Relaxed surfaces of TaLu2SnC2 (P63/mmc)

Miller indices refer to the conventional cell with roughly a = 3.4 Å, c = 20.2 Å. A slab's termination, or an adsorbate's site, needn't be the most stable one. Unless it was free, the lattice is the bulk crystal's, which may come from another functional.

A (10-10) slab (16 C, 16 Lu, 8 Sn and 8 Ta atoms), relaxed in r2SCAN with the first 24 atoms held:
48
Lattice="3.3327 0 0 0 20.4688 0 0 0 29.671" pbc="T T F"
C 1.666 1.251 12.43
C 1.666 8.984 12.43
Lu 1.666 12.798 12.43
Lu 1.666 17.905 12.43
Ta 0 0 13.392
Sn 0 5.117 13.392
Ta 0 10.234 13.392
Sn 0 15.352 13.392
Lu 1.666 2.564 14.354
Lu 1.666 7.67 14.354
C 1.666 11.485 14.354
C 1.666 19.218 14.354
C 0 1.251 15.317
C 0 8.984 15.317
Lu 0 12.798 15.317
Lu 0 17.905 15.317
Ta 1.666 0 16.279
Sn 1.666 5.117 16.279
Ta 1.666 10.234 16.279
Sn 1.666 15.352 16.279
Lu 0 2.564 17.241
Lu 0 7.67 17.241
C 0 11.485 17.241
C 0 19.218 17.241
Sn 0 5.117 7.623
Lu 1.666 2.403 8.546
Lu 1.666 7.832 8.546
C 0 1.226 9.605
C 0 9.008 9.605
Sn 1.666 5.117 10.297
Ta 1.666 0.081 10.747
Ta 1.666 10.153 10.747
Lu 0 2.662 11.463
Lu 0 7.573 11.463
C 0 11.439 11.47
C 0 19.264 11.47
C 1.666 1.205 18.201
C 1.666 9.03 18.201
Lu 1.666 12.896 18.208
Lu 1.666 17.807 18.208
Ta 0 10.316 18.924
Ta 0 20.388 18.924
Sn 0 15.352 19.374
C 1.666 11.461 20.066
C 1.666 19.243 20.066
Lu 0 12.637 21.125
Lu 0 18.066 21.125
Sn 1.666 15.352 22.048

A (0001) slab (4 C, 4 Lu, 2 Sn and 2 Ta atoms), relaxed in r2SCAN with the first 5 atoms held:
12
Lattice="3.3327 0 0 -1.6663 2.8862 0 0 0 33.1557" pbc="T T F"
Lu 0 1.924 12.748
Sn 0 0 15.301
Lu 0 1.924 17.854
C 1.666 0.962 19.168
Ta 0 0 20.418
Lu 1.666 0.962 7.611
C 0 1.924 8.932
Ta 0 0 10.191
C 1.666 0.962 11.441
C 0 1.924 21.665
Lu 1.666 0.962 22.994
Sn 0 0 25.69

A (10-12) slab (16 C, 16 Lu, 8 Sn and 8 Ta atoms), relaxed in r2SCAN with the first 18 atoms held:
48
Lattice="3.3327 0 0 0 21.2672 0 0 0 28.6692" pbc="T T F"
C 0 20.382 12.359
Lu 1.666 11.012 12.716
Ta 0 8.283 12.946
Ta 1.666 18.917 12.946
Lu 1.666 5.555 13.176
C 0 17.452 13.532
Lu 1.666 15.927 14.102
C 1.666 9.226 14.211
Sn 1.666 2.575 14.335
Sn 0 13.209 14.335
C 0 6.557 14.458
Lu 0 21.124 14.568
C 1.666 19.599 15.137
Lu 0 10.229 15.494
Ta 1.666 7.5 15.724
Ta 0 18.134 15.724
Lu 0 4.771 15.954
C 1.666 16.669 16.31
Lu 1.666 7.38 7.666
Sn 1.666 4.142 8.508
Lu 0 1.3 8.914
C 0 8.161 8.964
C 1.666 21.151 9.623
Lu 0 6.247 10.345
Ta 1.666 8.92 10.413
Ta 0 19.737 10.41
C 1.666 18.303 10.749
Lu 0 16.737 11.273
Sn 0 3.378 11.353
C 0 9.909 11.442
Sn 1.666 13.914 11.583
C 1.666 7.286 11.664
Lu 1.666 0.725 11.816
Lu 0 15.059 16.853
C 0 8.497 17.005
Sn 0 1.87 17.086
C 1.666 5.875 17.227
Sn 1.666 12.405 17.316
Lu 1.666 20.314 17.396
C 0 18.748 17.92
Ta 0 6.863 18.257
Lu 1.666 9.537 18.324
Ta 1.666 17.314 18.259
C 0 15.9 19.047
C 1.666 7.623 19.706
Lu 1.666 14.484 19.755
Sn 0 11.642 20.161
Lu 0 8.404 21.003

A (1 0 -1 14) slab (32 C, 32 Lu, 16 Sn and 16 Ta atoms), relaxed in r2SCAN with the first 49 atoms held:
96
Lattice="3.3327 0 0 0 45.2954 0 0 0 29.0483" pbc="T T F"
C 0 2.343 11.939
Lu 0 21.823 12.071
Ta 0 4.625 12.185
Ta 1.666 27.273 12.185
Lu 0 32.722 12.298
C 0 6.907 12.431
Lu 0 9.216 12.733
Sn 1.666 14.661 12.837
C 1.666 23.274 12.808
Sn 0 37.309 12.837
C 0 28.696 12.866
Lu 1.666 42.754 12.941
C 1.666 45.064 13.243
Lu 1.666 19.248 13.376
Ta 1.666 2.05 13.489
Ta 0 24.698 13.489
Lu 1.666 30.148 13.603
C 1.666 4.332 13.736
Lu 1.666 6.642 14.037
Sn 0 12.087 14.141
C 0 20.7 14.112
Sn 1.666 34.734 14.141
C 1.666 26.121 14.17
Lu 0 40.179 14.245
C 0 42.489 14.547
Lu 0 16.673 14.68
Ta 1.666 22.123 14.793
Ta 0 44.771 14.793
Lu 0 27.573 14.907
C 0 1.757 15.04
Lu 0 4.067 15.342
Sn 1.666 9.512 15.446
C 1.666 18.125 15.417
Sn 0 32.16 15.446
C 0 23.547 15.475
Lu 1.666 37.605 15.549
C 1.666 39.914 15.851
Lu 1.666 14.099 15.984
Ta 0 19.549 16.098
Ta 1.666 42.196 16.098
Lu 1.666 24.998 16.211
C 1.666 44.478 16.344
Lu 1.666 1.492 16.646
Sn 0 6.937 16.75
C 0 15.55 16.721
Sn 1.666 29.585 16.75
C 1.666 20.972 16.779
Lu 0 35.03 16.854
C 0 37.34 17.156
Sn 0 2.091 7.46
Lu 1.666 7.694 7.704
Sn 0 22.303 8.826
Sn 1.666 45.077 8.813
Lu 0 5.074 8.949
C 0 7.387 9.246
Lu 0 27.068 9.455
C 0 11.517 9.653
Ta 0 9.589 9.812
Sn 1.666 19.86 10.116
Sn 0 42.351 10.074
C 1.666 28.461 10.223
Lu 1.666 2.586 10.345
C 1.666 4.879 10.614
Lu 1.666 24.395 10.741
Ta 1.666 7.089 10.885
Lu 1.666 12.025 10.991
C 1.666 9.427 11.145
Ta 0 29.727 11.06
Sn 0 17.116 11.446
Sn 1.666 39.839 11.425
C 0 25.872 11.471
Lu 0 0.015 11.626
C 1.666 31.225 11.576
Lu 0 11.519 17.176
Ta 1.666 16.973 17.416
Ta 0 39.688 17.399
Lu 0 22.432 17.532
C 0 41.94 17.651
C 1.666 12.98 17.974
Lu 0 44.225 17.953
C 0 18.4 18.103
Sn 1.666 4.423 18.19
C 1.666 35.21 18.263
Ta 1.666 37.139 18.507
Lu 1.666 8.983 18.692
Ta 0 14.465 18.665
Lu 1.666 19.859 18.837
C 1.666 39.434 18.996
C 0 10.474 19.268
Lu 1.666 41.704 19.313
C 1.666 15.824 19.407
Ta 1.666 11.986 19.77
Lu 0 17.262 20.171
Lu 0 39.082 20.535
C 0 13.218 20.617
Lu 1.666 14.597 21.429

A (10-11) slab (16 C, 16 Lu, 8 Sn and 8 Ta atoms), relaxed in r2SCAN with the first 25 atoms held:
48
Lattice="3.3327 0 0 1.6663 20.6713 0 0 0 29.6494" pbc="T T F"
Sn 1.666 14.798 11.907
C 3.333 10.835 12.32
Ta 1.666 19.865 12.621
C 1.666 8.224 12.923
Sn 3.333 4.261 13.336
C 3.333 18.492 13.399
Lu 1.666 12.001 13.456
Lu 1.666 1.599 13.932
Ta 3.333 9.328 14.05
Lu 1.666 17.058 14.169
Lu 1.666 6.655 14.645
C 3.333 0.164 14.701
Sn 3.333 14.395 14.765
C 1.666 10.432 15.178
Ta 3.333 19.462 15.479
C 3.333 7.821 15.781
Sn 1.666 3.858 16.194
Lu 3.333 11.598 16.314
C 1.666 18.089 16.257
Lu 3.333 1.196 16.79
Ta 1.666 8.925 16.908
Lu 3.333 16.655 17.027
Lu 3.333 6.252 17.503
Sn 1.666 13.992 17.623
C 3.333 20.432 17.559
Sn 3.333 5.119 7.613
Lu 1.666 2.309 8.149
Lu 1.666 7.676 8.914
C 3.333 1.002 9.039
Ta 3.333 20.391 10.01
C 3.333 8.675 10.136
Sn 1.666 4.736 10.26
C 1.666 19.009 10.528
Lu 3.333 2.153 11.085
Lu 3.333 17.513 11.239
Ta 1.666 9.651 11.428
C 1.666 0.641 11.847
Lu 3.333 6.985 11.763
C 3.333 10.079 18.04
Ta 1.666 19.047 18.098
C 1.666 7.466 18.635
C 3.333 17.746 19.078
Lu 1.666 11.309 19.191
Ta 3.333 8.638 19.507
Lu 1.666 16.401 19.933
Sn 3.333 13.646 20.663
C 1.666 9.59 20.824
Lu 3.333 10.559 21.997

A (20-23) slab (32 C, 32 Lu, 16 Sn and 16 Ta atoms), relaxed in r2SCAN with the first 54 atoms held:
96
Lattice="3.3327 0 0 1.6663 41.8433 0 0 0 30.0068" pbc="T T F"
Lu 3.333 6.708 11.913
Sn 3.333 25.032 11.856
Lu 3.333 17.119 12.149
Ta 1.666 40.649 12.209
Lu 1.666 22.335 12.269
Lu 1.666 32.746 12.504
Sn 1.666 14.422 12.562
C 3.333 10.44 12.703
C 3.333 20.851 12.938
Ta 3.333 30.039 12.914
C 3.333 39.226 12.891
C 1.666 7.794 13.126
Sn 3.333 3.812 13.267
Lu 1.666 27.331 13.325
Ta 1.666 19.429 13.62
Lu 1.666 37.742 13.56
Lu 1.666 1.115 13.68
Lu 1.666 11.526 13.916
Sn 3.333 35.045 13.973
C 1.666 31.063 14.115
Ta 3.333 8.818 14.326
C 3.333 18.006 14.303
C 1.666 41.474 14.35
C 3.333 28.417 14.538
Lu 1.666 6.111 14.737
Sn 1.666 24.435 14.679
Lu 1.666 16.522 14.972
Ta 3.333 40.052 15.032
Lu 3.333 21.738 15.092
Lu 3.333 32.149 15.328
Sn 3.333 13.825 15.385
C 1.666 9.843 15.526
Ta 1.666 29.441 15.738
C 1.666 38.629 15.715
C 1.666 20.254 15.762
C 3.333 7.196 15.95
Sn 1.666 3.215 16.091
Lu 3.333 26.734 16.149
Ta 3.333 18.831 16.444
Lu 3.333 37.145 16.384
Lu 3.333 0.518 16.504
Lu 3.333 10.929 16.739
Sn 1.666 34.448 16.797
C 3.333 30.466 16.938
C 1.666 17.408 17.127
Ta 1.666 8.221 17.15
C 3.333 40.877 17.174
C 1.666 27.819 17.362
Sn 3.333 23.838 17.503
Lu 3.333 5.514 17.561
Lu 3.333 15.925 17.796
Lu 1.666 21.141 17.916
Ta 1.666 39.454 17.856
Lu 1.666 31.552 18.151
Sn 3.333 5.064 7.633
Lu 1.666 28.748 7.72
Lu 1.666 2.224 7.977
C 3.333 0.852 8.765
Sn 1.666 25.587 8.832
C 3.333 29.624 8.956
Lu 1.666 7.533 9.094
Lu 3.333 22.802 9.382
Ta 3.333 41.345 9.643
C 1.666 21.407 10.142
C 1.666 39.923 10.063
Sn 1.666 4.516 10.261
Ta 1.666 30.493 10.343
C 3.333 8.459 10.371
Lu 3.333 27.807 10.473
Lu 3.333 38.384 10.667
Lu 3.333 1.857 10.887
Ta 3.333 20.037 11.033
Sn 1.666 35.587 11.156
C 3.333 31.554 11.303
C 1.666 0.297 11.539
C 1.666 18.649 11.48
Ta 1.666 9.339 11.733
C 1.666 28.954 11.704
Ta 3.333 28.907 18.307
C 3.333 9.293 18.361
Sn 1.666 13.254 18.404
C 3.333 19.613 18.582
C 3.333 38.105 18.6
C 1.666 6.644 18.772
Ta 1.666 18.229 19.03
Lu 1.666 36.617 19.285
Lu 1.666 10.429 19.603
Ta 3.333 7.75 19.725
C 1.666 29.774 19.693
Sn 3.333 33.825 19.776
C 3.333 16.87 19.93
Lu 1.666 15.497 20.715
Lu 3.333 30.664 20.917
C 1.666 8.602 21.108
Sn 3.333 12.666 21.284
Lu 3.333 9.478 22.353

A (10-13) slab (16 C, 16 Lu, 8 Sn and 8 Ta atoms), relaxed in r2SCAN with the first 21 atoms held:
48
Lattice="3.3327 0 0 1.6663 22.2248 0 0 0 28.7565" pbc="T T F"
C 1.666 17.325 12.119
Sn 1.666 13.014 12.385
Lu 3.333 15.74 12.493
Lu 1.666 4.441 12.936
Ta 3.333 7.177 13.049
Lu 1.666 9.913 13.162
Lu 1.666 20.838 13.605
Sn 1.666 1.34 13.714
C 3.333 19.254 13.98
C 3.333 5.275 14.334
C 1.666 7.954 14.423
Ta 1.666 17.727 14.378
C 3.333 16.2 14.777
Sn 3.333 11.89 15.043
Lu 1.666 14.616 15.151
Lu 3.333 3.316 15.594
Ta 1.666 6.052 15.707
Lu 3.333 8.789 15.82
Lu 3.333 19.714 16.263
Sn 3.333 0.215 16.372
C 1.666 18.13 16.638
Lu 1.666 6.944 7.7
Sn 1.666 3.617 8.138
Lu 3.333 0.747 8.193
C 3.333 21.481 8.742
C 3.333 7.558 9.084
Ta 1.666 20 9.356
C 3.333 18.518 9.506
Lu 1.666 16.946 9.805
Lu 3.333 5.488 10.215
Ta 1.666 8.13 10.617
Sn 3.333 2.518 10.857
Lu 3.333 22.059 11.013
C 1.666 20.42 11.36
C 1.666 6.351 11.656
C 3.333 8.988 11.761
Ta 3.333 18.823 11.825
Ta 3.333 16.66 16.795
C 1.666 4.241 16.97
C 3.333 6.869 17.094
C 1.666 15.161 17.409
Lu 3.333 13.659 17.93
Sn 1.666 10.821 18.037
Ta 3.333 5.084 18.127
Lu 1.666 7.745 18.551
C 1.666 5.607 19.638
Sn 3.333 9.492 20.726
Lu 3.333 6.254 21.008

A (1 0 -1 13) slab (32 C, 32 Lu, 16 Sn and 16 Ta atoms), relaxed in r2SCAN with the first 55 atoms held:
96
Lattice="3.3327 0 0 1.6663 42.7406 0 0 0 30.1085" pbc="T T F"
C 1.666 40.286 11.998
C 3.333 23.915 12.121
C 1.666 18.494 12.228
Ta 1.666 42.575 12.175
C 3.333 2.122 12.351
Sn 1.666 9.886 12.52
Lu 3.333 4.44 12.583
Lu 1.666 25.388 12.813
Lu 1.666 14.487 12.919
Ta 3.333 19.937 12.866
Lu 3.333 35.435 13.149
Sn 1.666 29.989 13.211
C 3.333 37.753 13.38
C 1.666 21.381 13.503
C 3.333 15.96 13.611
Ta 3.333 40.041 13.557
C 3.333 42.329 13.733
Sn 3.333 7.352 13.902
Lu 1.666 1.906 13.965
Ta 1.666 17.404 14.248
Lu 3.333 22.855 14.195
Lu 3.333 11.953 14.301
Lu 1.666 32.901 14.531
Sn 3.333 27.455 14.593
C 1.666 35.219 14.762
C 3.333 18.847 14.885
Ta 1.666 37.507 14.939
C 1.666 13.426 14.993
C 1.666 39.795 15.116
Sn 1.666 4.818 15.285
Lu 1.666 42.113 15.347
Ta 3.333 14.87 15.63
Lu 1.666 20.321 15.577
Lu 1.666 9.419 15.683
Lu 3.333 30.367 15.913
Sn 1.666 24.922 15.976
C 3.333 32.685 16.145
C 1.666 16.314 16.268
Ta 3.333 34.974 16.321
C 3.333 10.893 16.375
C 3.333 37.262 16.498
Sn 3.333 2.285 16.667
Lu 3.333 39.58 16.729
Ta 1.666 12.336 17.012
Lu 3.333 17.787 16.96
Lu 3.333 6.886 17.065
Lu 1.666 27.834 17.296
Sn 3.333 22.388 17.358
C 1.666 30.152 17.527
C 3.333 13.78 17.65
Ta 1.666 32.44 17.703
C 1.666 8.359 17.757
C 1.666 34.728 17.88
Sn 3.333 42.492 18.049
Lu 1.666 37.046 18.111
Sn 1.666 39.909 7.531
Lu 1.666 2.769 7.601
Lu 3.333 0.19 8.927
Sn 3.333 37.631 8.947
C 3.333 2.509 9.15
C 3.333 6.649 9.431
Ta 3.333 4.729 9.649
Lu 1.666 19.652 10.14
Sn 1.666 34.946 10.302
Lu 3.333 40.484 10.394
C 1.666 0.043 10.596
Ta 1.666 2.263 10.799
Lu 1.666 7.198 10.757
C 3.333 21.077 10.882
C 1.666 4.604 10.988
Lu 3.333 17.051 11.514
Ta 1.666 22.365 11.667
Sn 3.333 32.475 11.724
Lu 1.666 37.952 11.751
Lu 1.666 4.344 18.339
Ta 3.333 9.798 18.409
Lu 1.666 15.262 18.351
C 3.333 28.044 18.701
Ta 3.333 29.983 18.891
C 1.666 11.252 19.047
C 3.333 5.83 19.086
C 3.333 32.252 19.316
Lu 3.333 34.537 19.51
Sn 1.666 40.003 19.567
Ta 1.666 7.337 19.732
Lu 3.333 12.73 19.736
Lu 3.333 1.856 19.926
C 3.333 8.718 20.434
C 1.666 3.362 20.454
Ta 3.333 4.894 20.914
Lu 1.666 32.019 20.888
Sn 3.333 37.296 21.035
Lu 1.666 10.178 21.149
C 1.666 6.145 21.724
Sn 1.666 34.859 22.367
Lu 3.333 7.553 22.49

A (10-14) slab (20 C, 20 Lu, 10 Sn and 10 Ta atoms), relaxed in r2SCAN:
60
Lattice="3.3327 0 0 0 23.5001 0 0 0 28.2006" pbc="T T F"
C 0 6.952 8.047
Lu 0 4.845 8.577
Lu 1.666 22.323 8.587
Sn 0 1.62 8.852
Sn 0 13.298 8.894
C 0 20.79 8.98
Ta 1.666 7.378 9.192
Lu 0 10.112 9.289
Lu 1.666 16.16 9.437
C 0 17.79 9.384
Ta 1.666 19.254 9.429
C 1.666 5.465 10.133
C 0 8.165 10.665
Lu 1.666 3.389 11.12
Lu 0 21.111 11.295
Sn 1.666 0.292 11.446
Sn 1.666 12.007 11.351
C 1.666 19.444 11.485
Ta 0 6.113 11.651
Ta 0 17.822 11.717
C 1.666 16.293 11.799
Lu 0 14.68 11.932
Lu 1.666 8.86 12.008
C 0 4.046 12.638
C 1.666 6.708 13.074
Lu 0 1.943 13.647
Lu 1.666 19.623 13.808
C 0 17.992 13.934
Ta 1.666 4.661 14.1
Sn 0 10.51 14.107
Ta 1.666 16.411 14.1
Sn 0 22.311 14.093
C 0 14.829 14.266
Lu 1.666 13.198 14.392
Lu 0 7.378 14.554
C 1.666 2.614 15.126
C 0 5.276 15.562
Lu 1.666 0.461 16.193
Lu 0 18.141 16.268
C 1.666 16.528 16.401
Ta 0 3.208 16.55
Ta 0 14.999 16.484
C 1.666 13.378 16.716
Sn 1.666 9.029 16.755
Sn 1.666 20.814 16.849
Lu 0 11.711 16.906
Lu 1.666 5.932 17.081
C 0 1.157 17.535
C 1.666 3.856 18.068
Ta 1.666 13.568 18.772
C 0 15.031 18.816
Lu 1.666 16.661 18.763
Lu 0 22.71 18.911
Ta 1.666 1.944 19.008
C 0 12.031 19.22
Sn 0 7.701 19.349
Sn 0 19.523 19.306
Lu 0 4.476 19.624
Lu 1.666 10.499 19.613
C 0 2.37 20.153

A (10-15) slab (20 C, 20 Lu, 10 Sn and 10 Ta atoms), relaxed in r2SCAN with the first 23 atoms held:
60
Lattice="3.3327 0 0 1.6663 25.0445 0 0 0 27.6897" pbc="T T F"
Sn 1.666 10.884 12.076
Lu 1.666 7.688 12.177
C 3.333 2.907 12.338
C 1.666 18.306 12.6
Lu 3.333 19.933 12.57
C 1.666 15.152 12.731
Ta 3.333 16.729 12.665
Lu 3.333 13.525 12.761
C 1.666 5.506 12.993
Lu 3.333 0.725 13.154
Sn 1.666 22.574 13.255
Ta 1.666 3.375 13.845
Sn 3.333 9.221 14.435
Lu 3.333 6.025 14.536
C 1.666 1.244 14.697
Lu 1.666 18.27 14.929
Ta 1.666 15.066 15.024
C 3.333 16.643 14.959
Lu 1.666 11.862 15.119
C 3.333 13.489 15.09
C 3.333 3.843 15.352
Lu 3.333 24.107 15.513
Sn 3.333 20.911 15.614
Lu 3.333 23.143 7.747
C 3.333 6.23 8.039
Lu 3.333 16.92 8.014
C 1.666 21.564 7.955
C 1.666 18.513 8.064
Ta 3.333 20.002 8.237
Sn 3.333 0.85 8.32
Lu 3.333 4.082 8.357
Ta 1.666 6.549 9.215
Sn 3.333 12.465 9.633
Lu 3.333 9.294 9.69
C 1.666 4.546 9.959
C 3.333 19.985 10.29
Lu 1.666 21.667 10.295
Lu 1.666 15.162 10.383
C 3.333 16.807 10.355
Ta 1.666 18.345 10.384
Lu 1.666 2.385 10.754
C 3.333 7.177 10.765
Sn 3.333 24.317 10.77
Ta 3.333 5.032 11.532
Ta 3.333 1.722 16.154
Lu 1.666 4.376 16.923
C 1.666 24.617 16.924
Sn 1.666 7.558 17.049
Ta 3.333 13.488 17.163
C 1.666 14.952 17.304
Lu 3.333 16.593 17.339
C 1.666 11.9 17.446
Lu 3.333 10.327 17.624
C 1.666 2.203 17.713
Sn 1.666 19.362 18.042
Lu 1.666 22.504 17.995
Ta 1.666 0.213 18.47
Lu 3.333 2.693 19.312
Sn 3.333 5.894 19.345
C 3.333 0.536 19.636

A (10-15) slab (20 C, 20 Lu, 10 Sn and 10 Ta atoms), relaxed in r2SCAN with the first 37 atoms held:
60
Lattice="3.3327 0 0 1.6663 25.0445 0 0 0 31.359" pbc="T T F"
C 3.333 6.234 12.105
Lu 3.333 23.26 12.338
Ta 3.333 20.055 12.433
C 1.666 21.632 12.367
Lu 3.333 16.851 12.528
C 1.666 18.479 12.498
C 1.666 8.833 12.761
Lu 3.333 4.052 12.921
Sn 3.333 0.856 13.023
Ta 1.666 6.702 13.612
Sn 3.333 12.547 14.202
Lu 3.333 9.351 14.303
C 1.666 4.57 14.464
C 3.333 19.969 14.726
Lu 1.666 21.597 14.697
Ta 1.666 18.392 14.792
Lu 1.666 15.188 14.887
C 3.333 16.816 14.857
C 3.333 7.169 15.119
Lu 1.666 2.388 15.28
Sn 3.333 24.238 15.382
Ta 3.333 5.038 15.971
Sn 1.666 10.884 16.561
Lu 1.666 7.688 16.662
C 3.333 2.907 16.823
C 1.666 18.306 17.085
Lu 3.333 19.933 17.056
Lu 3.333 13.525 17.246
C 1.666 15.152 17.216
Ta 3.333 16.729 17.151
C 1.666 5.506 17.478
Lu 3.333 0.725 17.639
Sn 1.666 22.574 17.74
Ta 1.666 3.375 18.33
Sn 3.333 9.221 18.92
Lu 3.333 6.025 19.021
C 1.666 1.244 19.182
Lu 1.666 1.491 7.545
C 1.666 24.95 7.733
Lu 3.333 20.285 7.765
C 1.666 21.891 7.832
Ta 3.333 23.373 8.006
Sn 3.333 4.315 8.053
Lu 3.333 7.632 8.362
C 1.666 7.952 9.842
Lu 1.666 18.526 10.131
C 3.333 20.148 10.127
Ta 1.666 21.699 10.137
C 3.333 23.34 10.061
Lu 1.666 25.012 10.075
Sn 1.666 2.614 10.539
Lu 1.666 5.678 10.506
Ta 3.333 8.195 11.45
C 3.333 3.84 19.831
Ta 3.333 1.874 20.489
Lu 1.666 4.409 21.452
Sn 1.666 7.536 21.51
C 1.666 2.085 22.055
Lu 3.333 2.449 23.536
Sn 3.333 5.694 23.921

A (10-14) slab (20 C, 20 Lu, 10 Sn and 10 Ta atoms), relaxed in r2SCAN:
60
Lattice="3.3327 0 0 0 23.5001 0 0 0 27.4185" pbc="T T F"
C 1.666 8.942 7.711
Lu 0 4.771 8.227
Lu 1.666 22.371 8.243
Sn 0 1.652 8.435
Lu 0 10.15 8.491
Sn 0 13.397 8.469
C 0 20.835 8.629
Ta 1.666 7.494 8.997
Lu 1.666 16.211 9.048
C 0 17.84 9.014
Ta 1.666 19.298 9.068
C 1.666 5.359 9.688
C 0 8.122 10.177
Lu 1.666 3.321 10.751
Sn 1.666 12.019 10.819
Lu 0 21.125 10.944
Sn 1.666 0.277 11.131
C 1.666 19.467 11.128
Ta 0 6.021 11.252
Ta 0 17.847 11.346
C 1.666 16.319 11.41
Lu 0 14.703 11.515
Lu 1.666 8.886 11.621
C 0 4.023 12.253
C 1.666 6.695 12.64
Lu 0 1.949 13.309
Lu 1.666 19.63 13.462
C 0 17.997 13.563
Ta 1.666 4.661 13.709
Sn 0 10.503 13.69
Ta 1.666 16.411 13.709
Sn 0 22.319 13.728
C 0 14.824 13.856
Lu 1.666 13.191 13.956
Lu 0 7.372 14.109
C 1.666 2.626 14.778
C 0 5.298 15.165
Lu 1.666 0.435 15.798
Lu 0 18.119 15.903
C 1.666 16.502 16.008
Ta 0 14.975 16.072
Ta 0 3.301 16.166
Sn 1.666 9.044 16.288
C 1.666 13.355 16.29
Lu 0 11.697 16.474
Sn 1.666 20.802 16.6
Lu 1.666 6 16.668
C 0 1.199 17.241
C 1.666 3.962 17.73
Ta 1.666 1.828 18.421
Ta 1.666 13.524 18.351
C 0 14.981 18.404
Lu 1.666 16.61 18.371
C 0 11.986 18.789
Sn 0 19.424 18.95
Lu 0 22.672 18.928
Sn 0 7.669 18.984
Lu 0 4.55 19.191
Lu 1.666 10.451 19.176
C 1.666 0.379 19.707

A (10-16) slab (20 C, 20 Lu, 10 Sn and 10 Ta atoms), relaxed in r2SCAN with the first 26 atoms held:
60
Lattice="3.3327 0 0 0 26.8115 0 0 0 27.9866" pbc="T T F"
C 1.666 0.69 11.553
Lu 0 8.698 12.027
C 1.666 10.322 12.141
Ta 0 11.898 12.214
Ta 1.666 25.304 12.214
C 1.666 13.475 12.287
Lu 0 15.099 12.401
C 1.666 23.106 12.875
Lu 0 1.071 13.136
Sn 0 4.263 13.316
Sn 1.666 17.669 13.316
Lu 1.666 20.861 13.496
C 0 25.638 13.756
Lu 1.666 6.834 14.23
C 0 8.458 14.344
Ta 1.666 10.034 14.417
Ta 0 23.44 14.417
C 0 11.61 14.491
Lu 1.666 13.234 14.605
C 0 21.242 15.078
Lu 1.666 26.019 15.339
Sn 1.666 2.399 15.519
Sn 0 15.805 15.519
Lu 0 18.997 15.699
C 1.666 23.773 15.96
Lu 0 4.97 16.434
Lu 0 12.495 7.581
C 1.666 14.086 7.8
C 1.666 17.127 7.948
Lu 0 18.716 7.876
Ta 0 15.55 8.092
Sn 1.666 21.391 8.692
C 1.666 26.742 8.81
Lu 1.666 24.586 8.988
Lu 1.666 10.56 9.798
C 0 12.171 9.926
Ta 0 0.186 10.018
Ta 1.666 13.715 10.075
C 0 15.354 10.138
Lu 1.666 17.026 10.288
C 0 24.941 10.623
Lu 1.666 2.919 10.787
Sn 1.666 6.109 11.001
Sn 0 19.625 10.99
Lu 0 22.724 11.252
Ta 0 8.228 16.405
C 1.666 6.605 16.498
Ta 1.666 21.583 16.574
C 1.666 9.686 16.679
Lu 0 11.322 16.859
C 1.666 19.379 17.15
Lu 0 24.151 17.562
Sn 1.666 14.033 17.799
Sn 0 0.459 17.974
Lu 1.666 17.176 18.034
C 0 21.924 18.162
Ta 0 19.874 18.747
Lu 1.666 22.28 19.804
C 1.666 20.108 19.938
Sn 1.666 25.5 20.1

A (10-17) slab (20 C, 20 Lu, 10 Sn and 10 Ta atoms), relaxed in r2SCAN with the first 30 atoms held:
60
Lattice="3.3327 0 0 1.6663 28.7602 0 0 0 28.5329" pbc="T T F"
C 1.666 8.947 11.966
Lu 3.333 21.378 12.071
Ta 3.333 10.513 12.16
Lu 1.666 28.407 12.249
C 1.666 12.079 12.354
Lu 3.333 13.689 12.592
Sn 3.333 2.816 12.674
C 1.666 26.121 12.696
Ta 1.666 23.879 13.187
Sn 1.666 16.182 13.701
C 1.666 21.637 13.678
Lu 1.666 5.309 13.782
C 3.333 6.919 14.02
Lu 1.666 19.351 14.125
Ta 1.666 8.485 14.214
Lu 3.333 26.38 14.304
C 3.333 10.051 14.408
Lu 1.666 11.662 14.646
Sn 1.666 0.788 14.728
C 3.333 24.094 14.751
Ta 3.333 21.852 15.241
C 3.333 19.61 15.732
Lu 3.333 3.281 15.836
Sn 3.333 14.155 15.755
C 1.666 4.892 16.074
Lu 3.333 17.324 16.179
Ta 3.333 6.458 16.268
Lu 1.666 24.352 16.358
C 1.666 8.024 16.462
Lu 3.333 9.634 16.7
Lu 3.333 11.463 7.596
C 1.666 13.032 7.923
Ta 3.333 14.468 8.33
C 1.666 16.053 8.308
Lu 3.333 17.644 8.358
Sn 1.666 20.246 9.388
Lu 1.666 9.361 9.649
C 3.333 10.963 9.907
Lu 1.666 23.401 9.924
C 1.666 25.566 9.909
Ta 1.666 12.49 10.169
C 3.333 14.119 10.356
Lu 1.666 15.773 10.633
Ta 3.333 25.735 11.128
Sn 3.333 18.313 11.531
C 3.333 23.637 11.578
Lu 3.333 7.303 11.716
C 1.666 22.06 16.777
Sn 1.666 27.569 16.953
Ta 1.666 19.839 17.244
C 1.666 17.603 17.657
Sn 1.666 12.246 17.878
Lu 1.666 15.345 18.373
Lu 3.333 22.329 18.412
C 3.333 20.073 18.854
Sn 3.333 25.415 18.983
Ta 3.333 17.985 19.293
C 1.666 18.144 20.495
Lu 1.666 20.319 20.512
Sn 1.666 23.556 21.024
